Relaxed structures from a DFT study of a free-standing 0.6 nm diameter [110] nanowire of TaAs (I41md); 8 atoms per repeat

They can include metastable forms, forms that only their symmetry keeps from distorting, and reference structures, such as a clean host or a free molecule. Many lattices were held, and may come from another functional.

A wire (4 As and 4 Ta atoms), relaxed in PBEsol:
8
Lattice="4.8713 0 0 0 16.3 0 0 -8.15 14.1162" pbc="T F F"
As 2.881 2.833 5.185
As 0.44 5.963 5.845
Ta 0.447 3.349 5.924
Ta 2.878 5.193 6.311
Ta 3.211 2.956 7.804
Ta 0.771 4.801 8.194
As 0.777 2.187 8.273
As 3.209 5.318 8.929

A wire (4 As and 4 Ta atoms), relaxed in r2SCAN:
8
Lattice="4.8713 0 0 0 16.3 0 0 -8.15 14.1162" pbc="T F F"
As 2.884 2.829 5.161
As 0.445 5.978 5.822
Ta 0.45 3.344 5.935
Ta 2.882 5.195 6.324
Ta 3.207 2.955 7.792
Ta 0.768 4.806 8.181
As 0.773 2.172 8.294
As 3.205 5.321 8.955
